Relaxed crystal structures

DyNiGe2 (Immm), relaxed in r2SCAN:
{"group": "Immm", "cell": {"a": 4.138, "b": 8.456, "c": 15.909}, "sites": [["Dy", "4g", 0, 0.2415, 0], ["Dy", "4i", 0, 0, 0.2042], ["Ni", "8l", 0, 0.2496, 0.3518], ["Ge", "4i", 0, 0, 0.4207], ["Ge", "4j", 0.5, 0, 0.0767], ["Ge", "8l", 0, 0.3426, 0.1961]]}

DyIrGe2 (Immm), relaxed in r2SCAN:
{"group": "Immm", "cell": {"a": 4.253, "b": 8.833, "c": 16.065}, "sites": [["Dy", "4g", 0, 0.2393, 0], ["Dy", "4i", 0, 0, 0.2054], ["Ir", "8l", 0, 0.2486, 0.3548], ["Ge", "4i", 0, 0, 0.4226], ["Ge", "4j", 0.5, 0, 0.0767], ["Ge", "8l", 0, 0.3466, 0.2013]]}

La2Pt2InGe3 (Immm), relaxed in PBEsol:
{"group": "Immm", "cell": {"a": 4.426, "b": 9.203, "c": 16.594}, "sites": [["La", "4g", 0, 0.2214, 0], ["La", "4i", 0, 0, 0.2082], ["Pt", "8l", 0, 0.2618, 0.3476], ["In", "4i", 0, 0, 0.4173], ["Ge", "4j", 0.5, 0, 0.0757], ["Ge", "8l", 0, 0.3463, 0.1928]]}

La2Pt2InSnGe2 (Immm), relaxed in r2SCAN:
{"group": "Immm", "cell": {"a": 4.525, "b": 9.412, "c": 17.233}, "sites": [["La", "4g", 0, 0.2331, 0], ["La", "4i", 0, 0, 0.2144], ["Pt", "8l", 0, 0.2509, 0.3433], ["In", "4i", 0, 0, 0.4186], ["Sn", "4j", 0.5, 0, 0.0803], ["Ge", "8l", 0, 0.3439, 0.1932]]}

La2Pt2InPbGe2 (Immm), relaxed in r2SCAN:
{"group": "Immm", "cell": {"a": 4.544, "b": 9.49, "c": 17.377}, "sites": [["La", "4g", 0, 0.2358, 0], ["La", "4i", 0, 0, 0.2155], ["Pt", "8l", 0, 0.2452, 0.3412], ["In", "4i", 0, 0, 0.4191], ["Pb", "4j", 0.5, 0, 0.0822], ["Ge", "8l", 0, 0.3436, 0.194]]}

La2Pt2InGe2Sb (Immm), relaxed in r2SCAN:
{"group": "Immm", "cell": {"a": 4.55, "b": 9.3, "c": 17.38}, "sites": [["La", "4g", 0, 0.2312, 0], ["La", "4i", 0, 0, 0.2142], ["Pt", "8l", 0, 0.2502, 0.3413], ["In", "4i", 0, 0, 0.4195], ["Sb", "4j", 0.5, 0, 0.0815], ["Ge", "8l", 0, 0.3439, 0.1942]]}

LaPtInGe (Immm), relaxed in r2SCAN:
{"group": "Immm", "cell": {"a": 4.485, "b": 9.527, "c": 17.192}, "sites": [["La", "4g", 0, 0.2421, 0], ["La", "4i", 0, 0, 0.2148], ["Pt", "8l", 0, 0.2518, 0.3444], ["In", "4i", 0, 0, 0.4174], ["In", "4j", 0.5, 0, 0.0792], ["Ge", "8l", 0, 0.3427, 0.1938]]}

La2Pt2InSnGe2 (Amm2), relaxed in r2SCAN:
{"group": "Amm2", "cell": {"a": 4.476, "b": 4.399, "c": 18.663}, "sites": [["La", "2a", 0, 0, 0.102], ["La", "2b", 0.5, 0, 0.9026], ["Pt", "2a", 0, 0, 0.3378], ["Pt", "2b", 0.5, 0, 0.6658], ["Ge", "2a", 0, 0, 0.4679], ["Ge", "2b", 0.5, 0, 0.5356], ["Sn", "2a", 0, 0, 0.7509], ["In", "2b", 0.5, 0, 0.2534]]}

La2Pt2InSnGe2 (Pmmn), relaxed in r2SCAN:
{"group": "Pmmn", "origin": 1, "cell": {"a": 4.473, "b": 4.401, "c": 18.658}, "sites": [["La", "2a", 0, 0, 0.8498], ["La", "2b", 0, 0.5, 0.3488], ["Pt", "2a", 0, 0, 0.0874], ["Pt", "2b", 0, 0.5, 0.5846], ["Ge", "2a", 0, 0, 0.2167], ["Ge", "2b", 0, 0.5, 0.7157], ["Sn", "2a", 0, 0, 0.499], ["In", "2b", 0, 0.5, 0.9981]]}

LaNdPt2InSnGe2 (Immm), relaxed in r2SCAN:
{"group": "Immm", "cell": {"a": 4.477, "b": 9.356, "c": 17.187}, "sites": [["La", "4g", 0, 0.2352, 0], ["Nd", "4i", 0, 0, 0.2134], ["Pt", "8l", 0, 0.2515, 0.3424], ["In", "4i", 0, 0, 0.4183], ["Sn", "4j", 0.5, 0, 0.0808], ["Ge", "8l", 0, 0.3452, 0.1956]]}

LaNdPt2CdSnGe2 (Immm), relaxed in PBEsol:
{"group": "Immm", "cell": {"a": 4.407, "b": 9.407, "c": 16.773}, "sites": [["La", "4g", 0, 0.2358, 0], ["Nd", "4i", 0, 0, 0.2154], ["Pt", "8l", 0, 0.2559, 0.3415], ["Cd", "4i", 0, 0, 0.4186], ["Sn", "4j", 0.5, 0, 0.0816], ["Ge", "8l", 0, 0.3494, 0.191]]}

La2Rh2InSnGe2 (Immm), relaxed in r2SCAN:
{"group": "Immm", "cell": {"a": 4.442, "b": 9.631, "c": 16.889}, "sites": [["La", "4g", 0, 0.2333, 0], ["La", "4i", 0, 0, 0.2173], ["Rh", "8l", 0, 0.2518, 0.3445], ["In", "4i", 0, 0, 0.4146], ["Sn", "4j", 0.5, 0, 0.0827], ["Ge", "8l", 0, 0.339, 0.1923]]}
